Relaxed point defects in Zn4V2O9 (P21)

Each is one defect in a periodic cell, named by the atoms that it adds and removes. Nearby atoms may have rearranged, and its site needn't be the most stable one. Unless it was free, the lattice is the bulk crystal's, which may come from another functional.

Ag in place of one Zn atom (AgO72V16Zn31, charge +1), loosely relaxed in r2SCAN:
120
Lattice="-4.9791 0 -9.1552 9.668 -8.1349 -0.0451 -9.668 -8.1349 0.0451" pbc="T T T"
V -3.571 -14.897 -9.149
V -3.662 -6.746 -9.097
V -9.667 -6.734 -8.857
V 0.139 -6.742 -8.886
O -1.903 -11.249 -8.742
O -1.821 -3.046 -8.735
O -6.569 -12.462 -8.624
O -6.62 -4.279 -8.648
O -5.205 -14.827 -8.41
Zn -3.548 -10.242 -8.36
O -5.295 -6.655 -8.406
Zn -3.482 -2.054 -8.406
O 0.752 -10.64 -8.157
O -8.806 -10.64 -8.086
O 0.217 -5.294 -8.053
O 3.347 -9.664 -7.989
O -9.585 -5.272 -8.02
O -6.244 -9.693 -7.938
O -2.552 -14.46 -7.816
O -0.364 -7.957 -7.775
O -2.549 -6.315 -7.829
O -10.04 -7.98 -7.715
Zn -2.118 -4.478 -7.255
Zn -2.119 -12.652 -7.204
Zn -5.395 -13.178 -7.053
Zn -5.413 -4.976 -7.07
O -3.944 -11.918 -6.965
Zn -5.474 -8.169 -6.959
Zn 4.209 -8.175 -7.03
O -3.938 -3.75 -7.02
Zn 1.037 -12.203 -6.839
O -3.666 -9.052 -6.806
Zn 0.938 -9.147 -6.808
Zn 1.057 -4.025 -6.784
O -3.66 -0.914 -6.81
Zn -8.723 -9.116 -6.725
Zn -2.044 -7.912 -6.577
Zn -11.702 -7.927 -6.535
O -7.293 -7.919 -6.107
O 2.343 -7.934 -6.136
O -7.112 -5.066 -6.042
O 2.539 -5.103 -6.042
O -0.827 -12.026 -5.868
O -0.825 -3.892 -5.892
O 4.703 -6.665 -5.787
O -4.899 -6.606 -5.815
O 1.561 -10.663 -5.584
Zn -4.041 -10.574 -5.565
O -0.824 -9.2 -5.594
Zn -4.028 -2.435 -5.591
O -8.112 -10.628 -5.494
O -10.505 -9.19 -5.504
O -2.25 -14.727 -5.057
V -7.444 -6.499 -5.082
V 2.156 -6.532 -5.126
O -2.316 -6.712 -4.969
V -1.018 -10.68 -4.774
O 0.54 -6.419 -4.761
V -1.024 -2.557 -4.768
O -9.048 -6.371 -4.653
O 4.089 -10.463 -4.532
V -3.866 -14.715 -4.422
O -5.57 -10.461 -4.448
V -3.948 -6.618 -4.392
O -2.643 -10.765 -4.194
O -2.659 -2.661 -4.206
V 2.482 -10.626 -4.13
V -7.184 -10.564 -4.037
Zn -0.919 -14.631 -3.598
O -4.151 -13.223 -3.619
O -6.5 -6.573 -3.635
Zn -0.956 -6.506 -3.568
O -4.128 -5.136 -3.566
O 2.99 -6.543 -3.55
O -0.027 -10.682 -3.363
O 5.722 -7.903 -3.382
O -4.14 -7.978 -3.308
O -0.064 -2.563 -3.349
O 2.074 -9.178 -3.165
O 2.322 -12.017 -3.091
O -7.514 -9.136 -3.083
O 2.313 -3.844 -3.046
Zn -2.912 -11.98 -2.588
Zn -2.939 -3.84 -2.581
Zn 3.82 -4.945 -2.493
O -1.308 -13.117 -2.352
Zn -5.999 -8.118 -2.369
Zn -5.922 -5.08 -2.38
Ag 3.413 -8.012 -2.283
O -1.306 -4.973 -2.342
O -0.975 -15.934 -2.164
Zn 0.492 -12.244 -2.182
Zn 0.498 -4.108 -2.155
O -1.071 -7.817 -2.143
Zn -9.217 -9.08 -2.045
Zn 0.336 -9.113 -2.04
Zn 6.887 -8.532 -1.969
Zn -2.904 -8.553 -1.884
O -4.567 -12.003 -1.383
O -2.386 -10.382 -1.356
O -4.651 -3.86 -1.413
O -2.44 -2.23 -1.361
O 1.295 -13.755 -1.222
O 4.092 -6.488 -1.162
O 1.317 -5.627 -1.185
O -5.043 -9.316 -1.101
O 4.411 -9.304 -1.114
O -5.823 -6.589 -1.029
Zn -1.427 -14.258 -0.759
Zn -1.525 -6.105 -0.759
O 0.253 -10.784 -0.723
O 0.245 -2.619 -0.716
O -8.058 -8.393 -0.46
O 1.528 -8.365 -0.491
O 6.653 -7.209 -0.377
O -3.152 -7.116 -0.413
V 4.58 -10.8 -0.299
V -4.976 -10.769 -0.243
V -1.394 -10.838 -0.003
V -1.402 -2.665 -0.026

Ag in place of one Zn atom (AgO72V16Zn31, atomic moments summing to 0.9 μB), relaxed in r2SCAN:
120
Lattice="-4.9791 0 -9.1552 9.668 -8.1349 -0.0451 -9.668 -8.1349 0.0451" pbc="T T T"
V -3.602 -14.909 -9.141
V -3.592 -6.774 -9.134
V -6.393 -2.705 -9.147
V -0.004 -6.717 -8.871
O -1.781 -11.149 -8.801
V -9.656 -6.723 -8.847
O -1.858 -3.09 -8.753
O -6.581 -12.462 -8.68
O -6.573 -4.339 -8.635
Zn -3.447 -10.195 -8.479
O -5.254 -14.861 -8.446
O -5.239 -6.727 -8.438
Zn -3.505 -2.096 -8.387
O 0.878 -10.66 -8.148
O -8.876 -10.651 -8.047
O 3.395 -9.702 -7.963
O -9.626 -5.255 -7.985
O 0.05 -5.277 -7.979
O -6.283 -9.735 -7.923
O -2.579 -14.482 -7.806
O -0.388 -8.003 -7.782
O -2.58 -6.361 -7.78
O -10.043 -7.966 -7.716
Zn -1.963 -12.651 -7.354
Zn -2.071 -4.517 -7.26
Zn -5.405 -13.212 -7.157
O -3.856 -12.013 -7.244
Zn -5.386 -5.048 -7.067
Zn -5.483 -8.201 -6.985
Zn 4.199 -8.192 -7.015
O -3.917 -3.801 -7
O -3.691 -9.093 -6.892
Zn 1.052 -12.18 -6.781
Zn 0.933 -9.13 -6.759
Zn 1.048 -4.03 -6.762
O -3.67 -0.946 -6.796
Zn -8.728 -9.135 -6.713
Zn -2.069 -7.975 -6.556
Zn -11.73 -7.933 -6.524
O -7.308 -7.918 -6.109
O 2.361 -7.904 -6.146
O 2.581 -5.062 -6.1
O -7.112 -5.095 -6.032
O -0.829 -12.015 -5.877
O -4.907 -14.76 -5.831
O -4.892 -6.668 -5.816
O -0.83 -3.869 -5.849
Ag -4.428 -10.875 -5.653
O 1.609 -10.632 -5.557
O -0.827 -9.183 -5.561
Zn -4.054 -2.482 -5.583
O -8.024 -10.617 -5.46
O -10.49 -9.178 -5.511
V -7.462 -6.514 -5.065
V 2.21 -6.483 -5.128
O -2.323 -14.831 -4.967
O -2.312 -6.733 -4.955
V -1.052 -10.683 -4.757
V -1.045 -2.532 -4.751
O 0.601 -6.336 -4.704
O -9.067 -6.381 -4.62
O 4.115 -10.451 -4.475
V -3.957 -14.706 -4.407
V -3.945 -6.614 -4.387
O -2.674 -2.623 -4.182
O -2.63 -10.774 -4.14
V 2.496 -10.572 -4.077
O -5.601 -10.19 -4.134
V -7.236 -10.476 -3.923
O -4.181 -13.179 -3.666
O 3.135 -6.526 -3.669
Zn -0.949 -14.662 -3.572
O -6.494 -6.575 -3.631
Zn -0.925 -6.518 -3.58
O -4.137 -5.094 -3.636
O -0.018 -10.7 -3.378
O 5.508 -7.883 -3.325
O -0.064 -2.557 -3.35
O -4.128 -7.903 -3.225
O 2.155 -9.129 -3.132
O 2.341 -11.99 -3.045
O -7.665 -9.038 -3.02
O 2.32 -3.79 -2.973
Zn -2.937 -11.982 -2.579
Zn -2.916 -3.86 -2.591
O -1.319 -13.12 -2.357
Zn -6.024 -8.135 -2.359
Zn 3.637 -8.086 -2.395
Zn -5.905 -5.068 -2.387
Zn 3.734 -5.036 -2.402
O -1.305 -4.992 -2.35
Zn 0.496 -12.258 -2.204
Zn 0.485 -4.102 -2.152
O -1.121 -15.959 -2.133
Zn 0.421 -9.091 -2.118
O -1.031 -7.828 -2.148
Zn -9.34 -9.069 -1.968
Zn -2.86 -8.541 -1.885
Zn 6.714 -8.549 -1.902
O -4.577 -12.067 -1.363
O -4.572 -3.925 -1.397
O -2.424 -10.368 -1.331
O -2.407 -2.256 -1.348
O 1.287 -13.781 -1.23
O 4.682 -9.324 -1.209
O 1.3 -5.607 -1.181
O -5.114 -9.365 -1.092
O 3.853 -6.571 -1.056
O -5.805 -6.591 -1.019
Zn -1.496 -14.271 -0.774
O 0.257 -10.761 -0.753
Zn -1.478 -6.13 -0.758
O 0.228 -2.632 -0.707
O 1.618 -8.383 -0.547
O -8.093 -8.404 -0.426
O -3.135 -7.11 -0.387
O 6.514 -7.093 -0.416
V 4.739 -10.78 -0.336
V -5.005 -10.814 -0.24
V -1.374 -10.834 -0.032

Ru in place of one V atom (O72RuV15Zn32, charge -1), loosely relaxed in r2SCAN:
120
Lattice="-4.9791 0 -9.1552 9.668 -8.1349 -0.0451 -9.668 -8.1349 0.0451" pbc="T T T"
V -3.619 -6.756 -9.122
V 0.031 -6.732 -8.925
V -9.647 -6.739 -8.775
O -1.855 -3.076 -8.753
O -1.846 -11.158 -8.691
O -6.61 -12.396 -8.64
O -6.605 -4.314 -8.62
O -5.105 -14.753 -8.51
Zn -3.485 -2.018 -8.476
Zn -3.531 -10.207 -8.384
O -5.264 -6.689 -8.425
O 0.846 -10.653 -8.168
O -8.837 -10.676 -8.091
O 0.103 -5.28 -8.072
O 3.371 -9.648 -8.037
O -9.478 -5.269 -7.984
O -6.346 -9.627 -7.928
O -0.39 -7.967 -7.782
O -2.587 -6.312 -7.793
O -2.423 -14.423 -7.628
O -9.939 -7.977 -7.624
Zn -2.133 -4.47 -7.263
Zn -5.329 -13.216 -7.193
Zn -2.128 -12.579 -7.191
Zn 4.272 -8.088 -7.218
Zn -5.42 -5.003 -7.055
O -3.957 -11.86 -7.014
Zn -5.48 -8.16 -6.958
O -3.958 -3.764 -7.023
O -3.64 -0.92 -6.862
Zn 1.05 -12.155 -6.774
Zn 0.961 -9.093 -6.841
O -3.688 -9.038 -6.803
Zn 1.051 -4.082 -6.811
Zn -8.656 -9.17 -6.714
Zn -2.065 -7.902 -6.568
Zn -11.705 -7.927 -6.485
O 2.386 -7.888 -6.215
O 2.589 -5.083 -6.112
O -7.288 -7.911 -6.047
O -7.121 -5.059 -5.99
O -0.84 -3.927 -5.882
O -4.888 -14.786 -5.831
O -0.824 -12.024 -5.844
O -4.93 -6.606 -5.795
Zn -4.065 -10.567 -5.577
O 1.49 -10.567 -5.576
O -0.872 -9.175 -5.575
Zn -4.064 -2.413 -5.636
O -8.128 -10.678 -5.5
O -10.526 -9.233 -5.508
V 2.229 -6.503 -5.159
V -7.447 -6.492 -5.028
O -2.328 -14.878 -4.914
O -2.346 -6.734 -4.928
V -1.046 -10.659 -4.766
V -1.061 -2.589 -4.769
O 0.619 -6.376 -4.693
O 4.071 -10.334 -4.585
O -9.056 -6.379 -4.597
V -3.976 -14.766 -4.389
O -5.584 -10.469 -4.449
V -3.987 -6.621 -4.359
O -2.681 -10.787 -4.202
O -2.702 -2.686 -4.226
V 2.463 -10.469 -4.142
V -7.199 -10.596 -4.042
O 3.191 -6.56 -3.713
Zn -0.946 -14.642 -3.567
O -4.141 -13.255 -3.607
O -6.513 -6.559 -3.567
Zn -0.931 -6.505 -3.585
O -4.16 -5.139 -3.57
O -0.099 -2.582 -3.351
O -0.12 -10.642 -3.329
O -4.196 -7.979 -3.265
O 5.507 -7.981 -3.326
O 2.279 -11.881 -3.18
O -7.567 -9.149 -3.149
O 2.091 -9.069 -3.138
O 2.302 -3.856 -3.028
Zn -2.93 -12.006 -2.576
Zn -2.993 -3.872 -2.586
Zn 3.64 -8.11 -2.421
Zn 3.745 -5.065 -2.447
O -1.314 -13.137 -2.325
Zn -6.075 -8.162 -2.314
O -1.34 -4.987 -2.346
O -1.071 -15.994 -2.176
Zn 0.435 -12.181 -2.16
Zn -6.158 -5.043 -2.249
Zn 0.465 -4.12 -2.171
Zn 0.397 -9.052 -2.065
O -1.073 -7.811 -2.142
Zn -9.279 -9.103 -2.034
Zn -2.907 -8.551 -1.906
Zn 6.767 -8.569 -1.946
O -4.615 -12.053 -1.406
O -2.444 -10.38 -1.371
O -4.71 -3.934 -1.395
O -2.456 -2.284 -1.383
O 1.623 -13.465 -1.335
O 4.563 -9.351 -1.167
O 1.283 -5.633 -1.211
O -5.078 -9.36 -1.085
O 3.873 -6.583 -1.091
O -5.918 -6.671 -0.886
Zn -1.374 -14.36 -0.763
Zn -1.511 -6.131 -0.759
O 0.206 -10.709 -0.705
O 0.207 -2.662 -0.728
O -7.989 -8.512 -0.6
O 1.585 -8.374 -0.489
O 6.551 -7.132 -0.461
O -3.184 -7.107 -0.45
V -5 -10.822 -0.254
V 4.646 -10.799 -0.303
Ru -7.882 -6.706 -0.095
V -1.444 -10.785 0
V -1.434 -2.697 -0.024

Ru in place of one V atom (O72RuV15Zn32, charge +1, atomic moments summing to 1.8 μB), loosely relaxed in r2SCAN:
120
Lattice="-4.9791 0 -9.1552 9.668 -8.1349 -0.0451 -9.668 -8.1349 0.0451" pbc="T T T"
V -3.621 -6.759 -9.12
V 0.046 -6.717 -8.919
V -9.681 -6.713 -8.81
O -6.577 -12.44 -8.655
O -1.842 -11.183 -8.712
O -1.851 -3.066 -8.747
O -6.579 -4.291 -8.635
O -5.087 -14.779 -8.508
Zn -3.503 -10.186 -8.401
O -5.269 -6.689 -8.423
Zn -3.559 -2.218 -8.343
O 0.853 -10.662 -8.151
O -8.849 -10.655 -8.089
O 0.079 -5.258 -8.068
O 3.387 -9.647 -8.017
O -9.59 -5.264 -7.964
O -6.317 -9.67 -7.931
O -0.358 -7.961 -7.79
O -2.585 -6.329 -7.796
O -2.535 -14.419 -7.665
O -10.013 -7.941 -7.659
Zn -2.067 -4.513 -7.269
Zn -2.084 -12.525 -7.172
Zn -5.37 -13.156 -7.113
Zn 4.246 -8.124 -7.117
Zn -5.411 -5.021 -7.067
O -3.928 -11.881 -7.004
Zn -5.48 -8.169 -6.967
O -3.925 -3.796 -6.988
O -3.653 -0.946 -6.852
Zn 1.057 -12.161 -6.774
Zn 0.969 -9.105 -6.817
O -3.684 -9.042 -6.813
Zn 1.058 -4.069 -6.814
Zn -8.687 -9.158 -6.724
Zn -2.049 -7.916 -6.599
Zn -11.705 -7.998 -6.441
O 2.4 -7.9 -6.194
O -7.3 -7.918 -6.073
O 2.573 -5.088 -6.104
O -7.119 -5.075 -6.013
O -4.864 -14.758 -5.857
O -0.817 -3.945 -5.863
O -0.794 -12.026 -5.813
O -4.922 -6.624 -5.787
Zn -4.072 -10.557 -5.583
O -0.857 -9.182 -5.612
Zn -4.058 -2.447 -5.578
O -8.101 -10.667 -5.49
O 1.543 -10.586 -5.543
O -10.476 -9.248 -5.524
V -7.464 -6.503 -5.051
V 2.238 -6.511 -5.138
O -2.309 -6.713 -4.96
O -2.316 -14.884 -4.942
V -1.045 -10.64 -4.767
V -1.031 -2.603 -4.771
O 0.639 -6.403 -4.658
O -9.075 -6.384 -4.645
O 4.089 -10.443 -4.501
V -3.965 -14.763 -4.394
O -5.574 -10.442 -4.428
V -3.937 -6.609 -4.39
O -2.677 -10.762 -4.208
O -2.667 -2.674 -4.216
V 2.473 -10.525 -4.089
V -7.188 -10.593 -4.025
O 3.233 -6.568 -3.716
Zn -0.942 -14.632 -3.574
O -4.11 -13.267 -3.596
O -6.554 -6.562 -3.565
Zn -0.924 -6.491 -3.577
O -4.158 -5.118 -3.596
O -0.074 -2.604 -3.353
O -0.1 -10.573 -3.342
O 5.537 -7.982 -3.336
O -4.154 -7.947 -3.277
O 2.265 -11.946 -3.073
O -7.556 -9.164 -3.065
O 2.14 -9.099 -3.126
O 2.318 -3.873 -3.046
Zn -2.942 -11.97 -2.589
Zn -2.954 -3.856 -2.583
O -1.299 -13.098 -2.356
Zn -6.005 -8.148 -2.4
Zn 3.674 -8.114 -2.409
Zn 3.756 -5.063 -2.428
Zn -5.957 -5.022 -2.425
O -1.325 -4.976 -2.343
Zn 0.423 -12.128 -2.231
Zn 0.487 -4.125 -2.161
O -1.024 -15.954 -2.147
Zn -9.303 -9.134 -2.087
Zn 0.423 -9.016 -2.068
O -1.065 -7.793 -2.126
Zn -2.88 -8.543 -1.906
Zn 6.803 -8.525 -1.938
O -4.622 -11.999 -1.417
O -2.426 -10.372 -1.358
O -4.644 -3.95 -1.382
O -2.43 -2.245 -1.379
O 1.342 -13.597 -1.266
O 4.578 -9.371 -1.158
O 1.302 -5.621 -1.194
O -5.098 -9.297 -1.07
O 3.899 -6.583 -1.092
O -6.021 -6.604 -0.889
Zn -1.427 -14.258 -0.755
Zn -1.501 -6.122 -0.762
O 0.232 -10.731 -0.714
O 0.237 -2.61 -0.729
O -8.049 -8.391 -0.525
O 1.591 -8.376 -0.498
O -3.216 -7.053 -0.462
O 6.576 -7.105 -0.452
V -5.011 -10.78 -0.257
V 4.665 -10.813 -0.298
V -1.412 -10.807 -0.011
Ru -7.986 -6.697 -0.041
V -1.424 -2.672 -0.025

Ru in place of one V atom (O72RuV15Zn32, charge +3), loosely relaxed in r2SCAN:
120
Lattice="-4.9791 0 -9.1552 9.668 -8.1349 -0.0451 -9.668 -8.1349 0.0451" pbc="T T T"
V -3.544 -6.715 -9.153
V -3.579 -14.868 -9.146
V -9.702 -6.686 -8.881
O -1.837 -11.144 -8.82
V 0.085 -6.72 -8.837
O -1.831 -3.062 -8.77
O -6.602 -12.401 -8.699
O -6.54 -4.382 -8.651
O -5.179 -6.714 -8.507
O -5.238 -14.787 -8.407
Zn -3.483 -10.172 -8.437
Zn -3.493 -2.097 -8.403
O 0.816 -10.686 -8.121
O -8.833 -10.642 -8.132
O 3.352 -9.75 -7.997
O 0.151 -5.259 -8.013
O -9.681 -5.238 -7.997
O -6.307 -9.643 -7.93
O -10.028 -7.96 -7.758
O -2.536 -6.309 -7.809
O -2.599 -14.472 -7.747
O -0.331 -7.966 -7.722
Zn -2.047 -12.6 -7.337
Zn -5.403 -13.047 -7.211
Zn 4.154 -8.211 -7.177
Zn -2.085 -4.471 -7.243
O -3.898 -11.894 -7.038
Zn -5.467 -8.148 -6.977
Zn -5.407 -4.994 -7.046
O -3.927 -3.747 -7.029
O -3.662 -9.033 -6.863
Zn 1.007 -12.2 -6.771
Zn -8.707 -9.113 -6.77
Zn 0.964 -9.149 -6.758
Zn 1.072 -4.016 -6.792
O -3.708 -0.906 -6.826
Zn -11.701 -7.984 -6.616
Zn -2.036 -7.922 -6.571
O 2.423 -7.889 -6.152
O -7.297 -7.9 -6.106
O 2.628 -5.109 -6.106
O -7.14 -5.073 -6.036
O -4.815 -14.801 -5.877
O -0.856 -12.024 -5.859
O -4.883 -6.593 -5.856
O -0.821 -3.888 -5.863
Zn -4.042 -10.549 -5.63
O -10.518 -9.174 -5.558
O -0.844 -9.192 -5.554
Zn -4.068 -2.46 -5.59
O -8.113 -10.624 -5.528
O 1.557 -10.625 -5.529
V -7.512 -6.495 -5.083
V 2.317 -6.5 -5.095
O -2.285 -6.689 -4.978
O -2.392 -14.975 -4.859
V -1.061 -10.682 -4.763
V -1.044 -2.53 -4.782
O -9.146 -6.385 -4.698
O -5.571 -10.453 -4.5
O 4.098 -10.367 -4.5
O 0.773 -6.373 -4.501
V -3.931 -6.589 -4.427
Ru -4.073 -14.788 -4.307
O -2.705 -10.781 -4.203
O -2.677 -2.628 -4.216
V -7.179 -10.562 -4.07
V 2.489 -10.519 -4.081
O 3.495 -6.55 -3.742
O -4.04 -13.217 -3.628
O -6.581 -6.537 -3.631
Zn -0.92 -6.503 -3.6
O -4.158 -5.1 -3.634
Zn -0.888 -14.656 -3.517
O -0.085 -2.528 -3.366
O -0.109 -10.69 -3.335
O -4.17 -7.922 -3.324
O 2.085 -9.06 -3.169
O 5.552 -7.971 -3.232
O -7.532 -9.151 -3.09
O 2.289 -3.869 -3.123
O 2.331 -11.914 -3.025
Zn -2.927 -3.876 -2.623
Zn -2.916 -11.868 -2.532
O -1.359 -13.108 -2.369
Zn -6.032 -8.095 -2.394
Zn -5.935 -5.046 -2.403
O -1.284 -4.983 -2.367
Zn 0.49 -12.192 -2.176
Zn 3.482 -5.042 -2.159
Zn 0.481 -4.098 -2.221
O -1.105 -15.995 -2.146
Zn -9.257 -9.091 -2.059
Zn 0.362 -9.059 -2.119
O -1.069 -7.791 -2.148
Zn 3.387 -8.194 -2.046
Zn -2.921 -8.482 -1.914
Zn 6.792 -8.624 -1.712
O -4.628 -12.038 -1.466
O -2.426 -10.305 -1.366
O -4.587 -3.94 -1.391
O -2.378 -2.342 -1.355
O 1.215 -13.71 -1.198
O 4.754 -9.325 -1.184
O 1.481 -5.525 -1.211
O -5.091 -9.324 -1.133
O -5.927 -6.577 -1.004
O 3.964 -6.595 -1.047
Zn -1.493 -6.119 -0.768
Zn -1.488 -14.197 -0.735
O 0.229 -10.685 -0.725
O 0.278 -2.644 -0.736
O 1.732 -8.319 -0.609
O -8.142 -8.358 -0.468
O -3.195 -7.03 -0.467
O 6.612 -7.136 -0.356
V -4.995 -10.781 -0.293
V 4.712 -10.814 -0.318
V -1.416 -10.752 -0.023
V -1.351 -2.763 -0.026

Ru in place of one V atom (O72RuV15Zn32, atomic moments summing to 0.9 μB), loosely relaxed in r2SCAN:
120
Lattice="-4.9791 0 -9.1552 9.668 -8.1349 -0.0451 -9.668 -8.1349 0.0451" pbc="T T T"
V -3.615 -6.754 -9.128
V 0.045 -6.733 -8.927
V -9.65 -6.742 -8.796
O -1.861 -3.096 -8.751
O -1.846 -11.158 -8.695
O -6.604 -12.397 -8.637
O -6.59 -4.293 -8.632
O -5.076 -14.736 -8.519
Zn -3.523 -10.189 -8.391
O -5.263 -6.679 -8.431
Zn -3.545 -2.173 -8.387
O 0.855 -10.658 -8.174
O -8.853 -10.666 -8.093
O 0.111 -5.282 -8.074
O 3.385 -9.634 -8.047
O -9.506 -5.275 -7.999
O -6.352 -9.623 -7.935
O -0.374 -7.972 -7.788
O -2.584 -6.32 -7.799
O -2.464 -14.408 -7.658
O -9.952 -7.962 -7.63
Zn -2.105 -4.501 -7.253
Zn -5.345 -13.182 -7.163
Zn -2.134 -12.553 -7.181
Zn 4.266 -8.087 -7.185
Zn -5.423 -5.003 -7.063
O -3.957 -11.849 -7.009
Zn -5.477 -8.154 -6.968
O -3.945 -3.768 -7.002
O -3.645 -0.93 -6.868
Zn 1.039 -12.157 -6.782
Zn 0.969 -9.098 -6.836
O -3.687 -9.03 -6.805
Zn 1.064 -4.076 -6.821
Zn -8.658 -9.167 -6.72
Zn -2.052 -7.907 -6.582
Zn -11.704 -7.942 -6.48
O 2.401 -7.891 -6.217
O 2.588 -5.083 -6.108
O -7.288 -7.908 -6.047
O -7.129 -5.06 -6.006
O -0.823 -3.937 -5.883
O -4.877 -14.765 -5.843
O -0.818 -12.029 -5.844
O -4.926 -6.598 -5.8
O 1.5 -10.573 -5.566
Zn -4.07 -10.549 -5.574
O -0.867 -9.179 -5.587
Zn -4.064 -2.408 -5.597
O -8.103 -10.668 -5.499
O -10.515 -9.243 -5.522
V 2.239 -6.506 -5.155
O -2.321 -6.705 -4.958
V -7.45 -6.487 -5.036
O -2.32 -14.877 -4.931
V -1.043 -10.656 -4.769
V -1.052 -2.599 -4.78
O 0.633 -6.386 -4.688
O 4.067 -10.387 -4.552
O -9.056 -6.377 -4.607
V -3.968 -14.764 -4.395
O -5.577 -10.444 -4.426
V -3.956 -6.607 -4.385
O -2.677 -10.785 -4.207
O -2.687 -2.69 -4.224
V 2.456 -10.495 -4.123
V -7.193 -10.592 -4.031
O 3.21 -6.566 -3.716
Zn -0.946 -14.633 -3.573
O -4.122 -13.265 -3.598
O -6.519 -6.55 -3.565
Zn -0.923 -6.491 -3.591
O -4.149 -5.136 -3.584
O -0.08 -2.604 -3.368
O -0.117 -10.621 -3.334
O -4.153 -7.975 -3.292
O 5.521 -7.988 -3.343
O 2.252 -11.908 -3.139
O -7.557 -9.155 -3.09
O 2.108 -9.081 -3.138
O 2.313 -3.865 -3.044
Zn -2.928 -11.995 -2.579
Zn -2.989 -3.874 -2.584
Zn -5.99 -8.166 -2.412
Zn 3.657 -8.116 -2.423
Zn 3.751 -5.071 -2.441
O -1.301 -13.127 -2.328
Zn -6.14 -5.047 -2.265
O -1.335 -4.981 -2.346
O -1.044 -15.983 -2.172
Zn 0.433 -12.164 -2.162
Zn 0.476 -4.128 -2.172
Zn -9.303 -9.14 -2.093
Zn 0.408 -9.041 -2.072
O -1.058 -7.796 -2.145
Zn 6.783 -8.549 -1.955
Zn -2.873 -8.547 -1.925
O -4.617 -12.038 -1.41
O -2.444 -10.374 -1.37
O -4.707 -3.952 -1.394
O -2.451 -2.27 -1.396
O 1.581 -13.47 -1.247
O 4.57 -9.366 -1.174
O 1.301 -5.626 -1.213
O -5.12 -9.35 -1.085
O 3.889 -6.59 -1.094
O -5.961 -6.701 -0.891
Zn -1.387 -14.329 -0.757
Zn -1.503 -6.13 -0.766
O 0.207 -10.705 -0.705
O 0.217 -2.638 -0.742
O -8.091 -8.454 -0.53
O 1.588 -8.373 -0.496
O -3.19 -7.099 -0.465
O 6.57 -7.131 -0.463
V -5.016 -10.814 -0.257
V 4.649 -10.808 -0.305
Ru -7.913 -6.748 -0.086
V -1.441 -10.782 -0.002
V -1.437 -2.679 -0.036

Ru in place of one V atom (O72RuV15Zn32, charge +2, atomic moments summing to 0.9 μB), loosely relaxed in r2SCAN:
120
Lattice="-4.9791 0 -9.1552 9.668 -8.1349 -0.0451 -9.668 -8.1349 0.0451" pbc="T T T"
V -3.57 -14.867 -9.153
V -3.547 -6.715 -9.152
V -9.694 -6.693 -8.872
O -1.838 -11.149 -8.809
V 0.081 -6.718 -8.844
O -1.83 -3.058 -8.763
O -6.597 -12.402 -8.685
O -6.544 -4.366 -8.647
O -5.182 -6.708 -8.498
O -5.231 -14.789 -8.429
Zn -3.495 -10.194 -8.418
Zn -3.487 -2.078 -8.402
O 0.816 -10.683 -8.119
O -8.831 -10.643 -8.128
O 3.353 -9.727 -8.002
O 0.147 -5.255 -8.021
O -9.669 -5.239 -7.998
O -6.306 -9.64 -7.94
O -2.588 -14.461 -7.767
O -2.534 -6.31 -7.809
O -10.036 -7.956 -7.746
O -0.335 -7.964 -7.729
Zn -2.057 -12.602 -7.32
Zn -5.4 -13.064 -7.191
Zn 4.175 -8.193 -7.161
Zn -2.092 -4.469 -7.24
O -3.904 -11.887 -7.038
Zn -5.466 -8.149 -6.979
Zn -5.402 -4.997 -7.049
O -3.927 -3.752 -7.024
O -3.661 -9.034 -6.856
Zn 1.011 -12.2 -6.773
Zn -8.715 -9.113 -6.767
Zn 0.963 -9.147 -6.763
Zn 1.067 -4.019 -6.789
O -3.704 -0.902 -6.823
Zn -11.718 -7.947 -6.569
Zn -2.038 -7.921 -6.572
O 2.411 -7.895 -6.155
O -7.299 -7.903 -6.109
O 2.606 -5.106 -6.097
O -7.138 -5.077 -6.036
O -4.852 -14.747 -5.901
O -0.855 -12.021 -5.859
O -0.817 -3.9 -5.858
O -4.879 -6.6 -5.847
Zn -4.039 -10.554 -5.619
O -10.519 -9.189 -5.561
O -0.836 -9.185 -5.557
Zn -4.064 -2.451 -5.595
O -8.113 -10.621 -5.524
O 1.557 -10.63 -5.532
V -7.505 -6.5 -5.08
V 2.311 -6.509 -5.098
O -2.283 -6.692 -4.972
O -2.396 -14.937 -4.89
V -1.056 -10.675 -4.764
V -1.041 -2.536 -4.779
O -9.13 -6.392 -4.675
O -5.572 -10.448 -4.497
O 4.097 -10.385 -4.503
O 0.766 -6.385 -4.505
Ru 5.558 -6.667 -4.354
V -3.929 -6.593 -4.42
O -2.695 -10.762 -4.199
O -2.676 -2.636 -4.217
V -7.181 -10.559 -4.067
V 2.488 -10.532 -4.083
O -4.081 -13.182 -3.689
O 3.466 -6.573 -3.723
Zn -0.942 -14.653 -3.554
O -6.565 -6.542 -3.634
Zn -0.919 -6.502 -3.587
O -4.152 -5.106 -3.624
O -0.086 -2.519 -3.359
O -0.102 -10.689 -3.342
O 5.569 -8.008 -3.253
O -4.162 -7.929 -3.317
O 2.086 -9.078 -3.165
O -7.533 -9.144 -3.093
O 2.29 -3.862 -3.117
O 2.329 -11.928 -3.033
Zn -2.921 -11.905 -2.552
Zn -2.925 -3.871 -2.617
O -1.35 -13.106 -2.366
Zn -6.028 -8.099 -2.392
Zn -5.935 -5.05 -2.397
O -1.283 -4.978 -2.361
Zn 0.481 -12.204 -2.179
Zn 3.523 -5.049 -2.214
Zn 0.485 -4.091 -2.205
O -1.097 -15.977 -2.146
Zn -9.259 -9.071 -2.057
Zn 0.363 -9.067 -2.108
Zn 3.391 -8.189 -2.062
O -1.065 -7.797 -2.141
Zn -2.912 -8.491 -1.909
Zn 6.797 -8.611 -1.729
O -4.625 -12.043 -1.458
O -2.43 -10.321 -1.368
O -4.591 -3.932 -1.393
O -2.383 -2.33 -1.353
O 1.252 -13.708 -1.204
O 4.731 -9.326 -1.172
O 1.47 -5.532 -1.209
O -5.09 -9.333 -1.134
O 3.959 -6.589 -1.051
O -5.897 -6.582 -1.013
Zn -1.476 -14.21 -0.754
Zn -1.492 -6.118 -0.766
O 0.232 -10.692 -0.726
O 0.278 -2.635 -0.73
O 1.728 -8.318 -0.605
O -8.12 -8.359 -0.477
O 6.607 -7.13 -0.363
O -3.181 -7.049 -0.446
V -4.993 -10.788 -0.291
V 4.705 -10.812 -0.313
V -1.418 -10.76 -0.025
V -1.353 -2.747 -0.023
